Relaxed point defects in La3SnN2 (P63/mmc)

Each is one defect in a periodic cell, named by the atoms that it adds and removes. Nearby atoms may have rearranged, and its site needn't be the most stable one. Unless it was free, the lattice is the bulk crystal's, which may come from another functional.

One N vacancy (La42N27Sn14), relaxed in r2SCAN:
83
Lattice="7.5207 6.5131 0 1.8802 -9.7697 0 -3.7604 13.0263 -22.6705" pbc="T T T"
La -1.875 3.286 -22.655
La 0.02 6.493 -22.652
La -1.881 9.784 -22.664
La -0.023 13.012 -22.665
La 3.774 13.021 -22.654
La 1.872 16.277 -22.662
N 1.85 7.512 -21.05
N -1.863 7.582 -21.085
N 1.861 14.097 -21.09
N 3.762 17.394 -21.08
N -0.061 10.923 -21.039
N 3.86 10.879 -21.034
N -0.005 4.338 -20.897
La 0.002 8.719 -19.79
La 3.718 8.667 -19.79
La 1.915 11.916 -19.786
La 3.757 15.199 -19.822
La 1.917 5.388 -19.651
La -1.868 5.478 -19.63
La -1.927 11.928 -19.641
Sn 2.112 2.867 -17.002
Sn 4.213 6.742 -17.002
Sn 0.338 6.923 -16.996
Sn -1.924 9.194 -17.004
Sn 1.862 9.779 -17.006
Sn 5.133 9.774 -16.995
Sn 3.312 13.335 -16.993
La -0.031 2.17 -14.388
La 1.936 5.376 -14.364
La 5.654 11.995 -14.388
La 3.805 2.126 -14.227
La 5.641 5.456 -14.175
La -0.018 8.736 -14.222
La 3.683 8.658 -14.223
N 0.003 4.354 -13.099
N 1.82 1.151 -12.981
N 3.866 10.864 -12.951
N 3.781 4.308 -12.885
N 1.816 7.505 -12.915
N -1.879 7.559 -12.921
N 5.652 7.677 -12.903
La 1.899 3.23 -11.365
La 5.616 3.279 -11.386
La 0.061 6.52 -11.432
La 5.636 9.728 -11.449
La 3.732 -0.02 -11.277
La 0.004 0.054 -11.31
La 3.736 6.507 -11.316
N 1.901 5.398 -9.751
N 1.89 -1.012 -9.656
N 0.065 2.115 -9.664
N 3.697 2.131 -9.678
N 5.665 5.469 -9.742
N 3.697 8.696 -9.749
La 0.113 4.266 -8.453
La -0.002 -2.033 -8.414
La 5.554 1.041 -8.424
La 3.835 4.347 -8.417
La 1.831 7.518 -8.376
La 5.578 7.674 -8.411
La 1.886 1.093 -8.269
Sn 1.623 -3.468 -5.68
Sn 4.404 -0.306 -5.671
Sn 7.566 0.145 -5.672
Sn 5.75 3.209 -5.672
Sn 1.899 3.951 -5.67
Sn 6.933 6.225 -5.664
Sn 3.787 6.502 -5.677
La 3.738 -2.222 -2.957
La 1.883 1.09 -3.045
La 1.886 -5.436 -2.875
La 7.479 -2.128 -2.926
La 5.651 1.094 -2.889
La 7.522 4.349 -2.896
La 3.811 4.354 -2.924
N 1.94 -7.657 -1.678
N 1.896 -1.015 -1.7
N 3.697 2.146 -1.682
N 3.795 -4.355 -1.57
N 5.586 -1.105 -1.581
N 7.526 2.176 -1.575
N 5.645 5.469 -1.57
La 5.633 -3.255 -0.035
